Relaxed crystal structures

Co5Al2Te3 (P4/mmm), relaxed in r2SCAN+rVV10:
{"group": "P4/mmm", "cell": {"a": 3.924, "c": 11.824}, "sites": [["Co", "1a", 0, 0, 0], ["Co", "4i", 0, 0.5, 0.1178], ["Al", "1b", 0, 0, 0.5], ["Al", "1c", 0.5, 0.5, 0], ["Te", "1d", 0.5, 0.5, 0.5], ["Te", "2g", 0, 0, 0.2538]]}

Co5Al2Te3 (P4/nmm), relaxed in r2SCAN+rVV10:
{"group": "P4/nmm", "origin": 1, "cell": {"a": 3.863, "c": 23.844}, "sites": [["Co", "2a", 0, 0, 0], ["Al", "2c", 0, 0.5, 0.06], ["Al", "2c", 0, 0.5, 0.9369], ["Co", "4f", 0, 0, 0.1224], ["Te", "2c", 0, 0.5, 0.1889], ["Te", "2c", 0, 0.5, 0.694], ["Co", "4f", 0, 0, 0.3741], ["Te", "2c", 0, 0.5, 0.4423]]}

Co5Al2Te3 (P63/mmc), relaxed in r2SCAN+rVV10:
{"group": "P6_3/mmc", "cell": {"a": 4.065, "c": 21.915}, "sites": [["Co", "2a", 0, 0, 0], ["Al", "4f", "2/3", "1/3", 0.0343], ["Co", "4f", "1/3", "2/3", 0.076], ["Te", "4e", 0, 0, 0.1223], ["Co", "4f", "1/3", "2/3", 0.1929], ["Te", "2d", "2/3", "1/3", 0.25]]}

Co5Al2Te3 (P-3m1), relaxed in r2SCAN+rVV10:
{"group": "P-3m1", "cell": {"a": 3.914, "c": 99.846}, "sites": [["Co", "1a", 0, 0, 0], ["Al", "2d", "1/3", "2/3", 0.0082], ["Co", "2d", "2/3", "1/3", 0.0164], ["Al", "2c", 0, 0, 0.0247], ["Co", "2d", "1/3", "2/3", 0.0328], ["Al", "2d", "2/3", "1/3", 0.0411], ["Co", "2c", 0, 0, 0.0492], ["Al", "2d", "1/3", "2/3", 0.0575], ["Co", "2d", "2/3", "1/3", 0.0656], ["Al", "2c", 0, 0, 0.074], ["Co", "2d", "1/3", "2/3", 0.082], ["Al", "2d", "2/3", "1/3", 0.0905], ["Co", "2c", 0, 0, 0.0985], ["Al", "2d", "1/3", "2/3", 0.1068], ["Co", "2d", "2/3", "1/3", 0.1153], ["Al", "2c", 0, 0, 0.1233], ["Co", "2d", "1/3", "2/3", 0.1322], ["Co", "2d", "2/3", "1/3", 0.1402], ["Co", "2c", 0, 0, 0.1484], ["Co", "2d", "1/3", "2/3", 0.1561], ["Co", "2d", "2/3", "1/3", 0.1646], ["Co", "2c", 0, 0, 0.1728], ["Co", "2d", "1/3", "2/3", 0.18], ["Te", "2d", "2/3", "1/3", 0.1923], ["Te", "2d", "1/3", "2/3", 0.2236], ["Co", "2c", 0, 0, 0.2358], ["Te", "2d", "2/3", "1/3", 0.2482], ["Te", "2d", "1/3", "2/3", 0.2764], ["Co", "2c", 0, 0, 0.2887], ["Te", "2d", "2/3", "1/3", 0.3011], ["Te", "2d", "1/3", "2/3", 0.3292], ["Co", "2c", 0, 0, 0.3416], ["Te", "2d", "2/3", "1/3", 0.354], ["Te", "2d", "1/3", "2/3", 0.382], ["Co", "2c", 0, 0, 0.3944], ["Te", "2d", "2/3", "1/3", 0.4068], ["Te", "2d", "1/3", "2/3", 0.4348], ["Co", "2c", 0, 0, 0.4472], ["Te", "2d", "2/3", "1/3", 0.4596], ["Te", "2d", "1/3", "2/3", 0.4876], ["Co", "1b", 0, 0, 0.5]]}

Co5Al2Te3 (P21/m), relaxed in r2SCAN+rVV10:
{"group": "P2_1/m", "cell": {"a": 12.331, "b": 3.957, "c": 7.545, "beta": 112.52}, "sites": [["Al", "2e", 0.0735, 0.75, 0.9702], ["Al", "2e", 0.2005, 0.25, 0.8752], ["Co", "2e", 0.881, 0.25, 0.3318], ["Co", "2e", 0.0073, 0.75, 0.2389], ["Co", "2e", 0.1462, 0.25, 0.1497], ["Co", "2e", 0.2943, 0.75, 0.0503], ["Co", "2e", 0.4265, 0.25, 0.0049], ["Te", "2e", 0.1069, 0.25, 0.4426], ["Te", "2e", 0.3626, 0.25, 0.2927], ["Te", "2e", 0.6446, 0.25, 0.2348]]}

Co5Al2Te3 (P-3m1), relaxed in r2SCAN+rVV10:
{"group": "P-3m1", "cell": {"a": 3.926, "c": 97.555}, "sites": [["Co", "1a", 0, 0, 0], ["Co", "2d", "1/3", "2/3", 0.0085], ["Co", "2d", "2/3", "1/3", 0.0163], ["Co", "2c", 0, 0, 0.0248], ["Co", "2d", "1/3", "2/3", 0.0333], ["Co", "2d", "2/3", "1/3", 0.0411], ["Al", "2c", 0, 0, 0.0504], ["Co", "2d", "1/3", "2/3", 0.0588], ["Al", "2d", "2/3", "1/3", 0.0672], ["Co", "2c", 0, 0, 0.0758], ["Al", "2d", "1/3", "2/3", 0.084], ["Co", "2d", "2/3", "1/3", 0.0926], ["Al", "2c", 0, 0, 0.1009], ["Co", "2d", "1/3", "2/3", 0.1093], ["Al", "2d", "2/3", "1/3", 0.1177], ["Co", "2c", 0, 0, 0.126], ["Al", "2d", "1/3", "2/3", 0.1346], ["Co", "2d", "2/3", "1/3", 0.1427], ["Al", "2c", 0, 0, 0.1513], ["Co", "2d", "1/3", "2/3", 0.1601], ["Al", "2d", "2/3", "1/3", 0.1676], ["Co", "2c", 0, 0, 0.1768], ["Te", "2d", "1/3", "2/3", 0.1882], ["Co", "2c", 0, 0, 0.2035], ["Te", "2d", "2/3", "1/3", 0.2175], ["Co", "2c", 0, 0, 0.23], ["Te", "2d", "1/3", "2/3", 0.2434], ["Te", "2d", "2/3", "1/3", 0.2721], ["Co", "2c", 0, 0, 0.2845], ["Te", "2d", "1/3", "2/3", 0.2972], ["Te", "2d", "2/3", "1/3", 0.326], ["Co", "2c", 0, 0, 0.3385], ["Te", "2d", "1/3", "2/3", 0.3511], ["Te", "2d", "2/3", "1/3", 0.3798], ["Co", "2c", 0, 0, 0.3924], ["Te", "2d", "1/3", "2/3", 0.405], ["Te", "2d", "2/3", "1/3", 0.4336], ["Co", "2c", 0, 0, 0.4462], ["Te", "2d", "1/3", "2/3", 0.4588], ["Te", "2d", "2/3", "1/3", 0.4874], ["Co", "1b", 0, 0, 0.5]]}

Co5Al2Te3 (P3m1), relaxed in r2SCAN+rVV10:
{"group": "P3m1", "cell": {"a": 3.999, "c": 25.358}, "sites": [["Te", "1a", 0, 0, 0], ["Co", "1b", "1/3", "2/3", 0.0451], ["Al", "1c", "2/3", "1/3", 0.0736], ["Co", "1a", 0, 0, 0.1062], ["Al", "1b", "1/3", "2/3", 0.1386], ["Co", "1c", "2/3", "1/3", 0.1669], ["Te", "1a", 0, 0, 0.2119], ["Te", "1b", "1/3", "2/3", 0.3368], ["Co", "1a", 0, 0, 0.3913], ["Co", "1b", "1/3", "2/3", 0.4341], ["Al", "1c", "2/3", "1/3", 0.4465], ["Co", "1a", 0, 0, 0.4851], ["Te", "1b", "1/3", "2/3", 0.5342], ["Te", "1c", "2/3", "1/3", 0.6568], ["Co", "1a", 0, 0, 0.7086], ["Co", "1b", "1/3", "2/3", 0.7314], ["Al", "1c", "2/3", "1/3", 0.7675], ["Co", "1a", 0, 0, 0.8034], ["Co", "1b", "1/3", "2/3", 0.8263], ["Te", "1c", "2/3", "1/3", 0.8781]]}

Co5Al2Te3 (P-3m1), relaxed in r2SCAN+rVV10:
{"group": "P-3m1", "cell": {"a": 4.004, "c": 30.093}, "sites": [["Co", "2d", "1/3", "2/3", 0.0136], ["Co", "2c", 0, 0, 0.0389], ["Co", "2d", "2/3", "1/3", 0.0663], ["Co", "2d", "1/3", "2/3", 0.0939], ["Co", "2c", 0, 0, 0.1169], ["Te", "2d", "2/3", "1/3", 0.156], ["Te", "2d", "1/3", "2/3", 0.2681], ["Al", "2d", "2/3", "1/3", 0.3115], ["Al", "2d", "2/3", "1/3", 0.3967], ["Te", "2d", "1/3", "2/3", 0.44]]}

Co5Al2Te3 (P63mc), relaxed in r2SCAN+rVV10:
{"group": "P6_3mc", "cell": {"a": 3.93, "c": 50.127}, "sites": [["Co", "2a", 0, 0, 0], ["Co", "2a", 0, 0, 0.0477], ["Co", "2a", 0, 0, 0.1468], ["Co", "2a", 0, 0, 0.2876], ["Co", "2a", 0, 0, 0.3929], ["Co", "2b", "1/3", "2/3", 0.0154], ["Co", "2b", "1/3", "2/3", 0.1139], ["Co", "2b", "1/3", "2/3", 0.531], ["Co", "2b", "1/3", "2/3", 0.5807], ["Co", "2b", "1/3", "2/3", 0.6773], ["Al", "2a", 0, 0, 0.0976], ["Al", "2b", "1/3", "2/3", 0.0645], ["Al", "2b", "1/3", "2/3", 0.1627], ["Al", "2b", "1/3", "2/3", 0.6297], ["Te", "2a", 0, 0, 0.2012], ["Te", "2b", "1/3", "2/3", 0.2632], ["Te", "2b", "1/3", "2/3", 0.3682], ["Te", "2b", "1/3", "2/3", 0.4762], ["Te", "2b", "1/3", "2/3", 0.8121], ["Te", "2b", "1/3", "2/3", 0.9169]]}
